Relaxed point defects in NaCa3SiS3 (Pban)

Each is one defect in a periodic cell, named by the atoms that it adds and removes. Nearby atoms may have rearranged, and its site needn't be the most stable one. Unless it was free, the lattice is the bulk crystal's, which may come from another functional.

One S vacancy (Ca48Na16S47Si16), relaxed in r2SCAN:
127
Lattice="-11.4682 0 0 5.7341 11.3518 0 0 0 -22.6944" pbc="T T T"
Si -7.995 1.994 -21.813
Si -2.269 2.015 -21.761
Si -6.346 3.675 -21.815
Si -0.612 3.679 -21.765
Si -3.477 7.671 -21.813
Si 2.259 7.683 -21.803
Si -5.131 9.345 -21.821
Si 0.602 9.353 -21.805
Na -5.103 1.041 -21.167
Na -3.521 4.645 -21.163
Na 2.223 4.619 -21.153
Na -6.379 6.719 -21.167
Na -0.647 6.724 -21.163
Na -2.256 10.319 -21.162
Na 3.527 10.327 -21.156
Na -10.895 1.091 -20.961
S -5.631 1.358 -18.452
Ca -8.447 1.481 -18.474
Ca -2.796 1.484 -18.469
Ca -5.825 4.201 -18.453
Ca -0.102 4.215 -18.462
S -8.696 4.307 -18.451
S -2.963 4.32 -18.454
S -5.826 7.03 -18.456
S -0.092 7.032 -18.453
Ca -2.957 7.155 -18.454
Ca 2.772 7.154 -18.453
Ca -5.637 9.831 -18.479
Ca 0.098 9.865 -18.457
S -2.778 9.996 -18.454
S 2.967 9.994 -18.451
S -8.581 1.437 -15.641
Ca -5.7 1.401 -15.618
S -2.83 1.437 -15.632
Ca 0.027 1.407 -15.616
S -5.767 4.238 -15.623
S -0.032 4.235 -15.631
Ca -8.635 4.273 -15.625
Ca -2.899 4.273 -15.626
Ca -5.767 7.078 -15.622
S -2.9 7.114 -15.623
Ca -0.032 7.079 -15.62
S 2.835 7.113 -15.623
S -5.701 9.93 -15.644
S 0.032 9.916 -15.625
Ca -2.836 9.952 -15.628
Ca 2.9 9.951 -15.627
Ca -8.594 1.423 -12.777
S -5.728 1.416 -12.776
Ca -2.861 1.423 -12.775
S 0.007 1.417 -12.783
S -8.609 4.26 -12.775
Ca -5.742 4.255 -12.774
S -2.874 4.26 -12.775
Ca -0.008 4.255 -12.775
S -5.742 7.094 -12.777
Ca -2.874 7.099 -12.775
S -0.008 7.091 -12.774
Ca 2.86 7.099 -12.774
Ca -5.727 9.93 -12.778
S -2.861 9.939 -12.777
Ca 0.007 9.929 -12.775
S 2.876 9.938 -12.776
S -8.609 1.416 -9.929
Ca -5.742 1.423 -9.924
S -2.874 1.416 -9.929
Ca -0.007 1.423 -9.926
Ca -8.594 4.254 -9.925
S -5.727 4.261 -9.928
Ca -2.86 4.254 -9.927
S 0.008 4.26 -9.928
Ca -5.726 7.1 -9.925
S -2.859 7.092 -9.929
Ca 0.008 7.099 -9.925
S 2.875 7.091 -9.928
S -5.741 9.938 -9.931
Ca -2.874 9.93 -9.927
S -0.007 9.937 -9.928
Ca 2.86 9.93 -9.926
Ca -8.633 1.402 -7.072
S -5.765 1.437 -7.076
Ca -2.899 1.402 -7.075
S -0.031 1.437 -7.077
S -8.569 4.238 -7.076
S -2.834 4.239 -7.08
Ca -5.702 4.274 -7.077
Ca 0.033 4.274 -7.075
S -5.701 7.113 -7.078
Ca -2.834 7.078 -7.078
S 0.034 7.112 -7.078
Ca 2.901 7.078 -7.076
Ca -5.766 9.95 -7.076
S -2.899 9.916 -7.079
S 2.836 9.915 -7.078
Ca -0.032 9.95 -7.076
Ca -2.774 4.198 -4.251
S -8.694 1.359 -4.234
S -2.954 1.361 -4.238
Ca -5.826 1.481 -4.242
Ca -0.092 1.479 -4.246
Ca -8.507 4.195 -4.244
S -5.643 4.316 -4.246
S 0.091 4.313 -4.238
S -2.772 7.037 -4.249
S 2.959 7.037 -4.242
Ca -5.637 7.155 -4.245
Ca 0.096 7.155 -4.248
Ca -2.959 9.871 -4.247
Ca 2.774 9.873 -4.247
S -5.825 9.992 -4.242
S -0.09 9.992 -4.243
Na -9.261 1.03 -1.506
Na -3.491 1.058 -1.521
Na -5.088 4.625 -1.538
Na 0.626 4.614 -1.522
Na -7.966 6.722 -1.532
Na -2.228 6.715 -1.54
Na -0.639 10.31 -1.534
Na 5.1 10.3 -1.533
Si -6.34 2.007 -0.887
Si -8.003 3.67 -0.878
Si -2.247 3.674 -0.859
Si -5.121 7.657 -0.887
Si 0.61 7.681 -0.876
Si -3.476 9.338 -0.884
Si 2.261 9.358 -0.868
Si -0.6 1.984 -0.804
